Relaxed structures from a DFT study of the gas-phase reaction MoOF4 + SiH(NH2)3 → MoH(OSi(NH2)3)F4; second reactant: a molecular model of a hydride on nitride, surface modeled: silicon nitride

They can include metastable forms and fragments. Learned potentials proposed many of the starting structures.

A free molecule (4 F, 7 H, 1 Mo, 3 N, 1 O and 1 Si atoms, singlet), relaxed in ωB97X-D3(BJ):
17
pbc="F F F"
Mo 1.533 0.352 -1.309
F 2.999 1.272 -0.656
F 2.364 -1.071 -0.44
F 1.614 -0.85 -2.705
F -0.018 0.864 -2.252
H 2.051 1.411 -2.467
N -0.145 -0.525 2.295
H 0.825 -0.75 2.443
H -0.746 -0.788 3.057
Si -0.731 0.004 0.805
N -2.132 0.931 1.002
H -2.822 0.984 0.269
H -2.137 1.753 1.586
N -0.915 -1.224 -0.381
H -0.944 -2.193 -0.108
H -1.364 -1.06 -1.27
O 0.567 0.891 0.131

The reactants' complex (4 F, 7 H, 1 Mo, 3 N, 1 O and 1 Si atoms, singlet), relaxed in ωB97X-D3(BJ):
17
pbc="F F F"
Mo 1.423 0.258 -1.718
F -0.368 -0.203 -2.32
F 1.975 0.947 -3.317
F 0.56 1.798 -1.145
F 1.831 -1.49 -2.171
O 2.726 0.478 -0.716
N -0.976 -0.498 2.57
H -0.524 -0.304 3.448
H -1.694 -1.201 2.637
Si -0.544 0.273 1.12
H 0.335 1.394 1.513
N 0.509 -0.744 0.054
H -0.044 -1.499 -0.348
H 1.261 -1.168 0.592
N -1.916 0.469 0.149
H -2.743 0.923 0.505
H -1.811 0.567 -0.852

A free molecule (4 F, 7 H, 1 Mo, 3 N, 1 O and 1 Si atoms, singlet), relaxed in ωB97X-V:
17
pbc="F F F"
Mo 1.33 0.238 -1.254
F 2.945 1.081 -0.953
F 2.278 -1.268 -0.702
F 0.988 -0.863 -2.725
F -0.292 1.13 -1.779
H 1.636 1.188 -2.552
N -0.323 -0.493 2.448
H 0.595 -0.568 2.858
H -1.055 -0.881 3.019
Si -0.554 0.108 0.891
N -2.049 0.881 0.76
H -2.336 1.246 -0.139
H -2.388 1.454 1.519
N -0.399 -1.055 -0.451
H -0.068 -1.988 -0.227
H -1.137 -1.111 -1.145
O 0.829 0.901 0.434
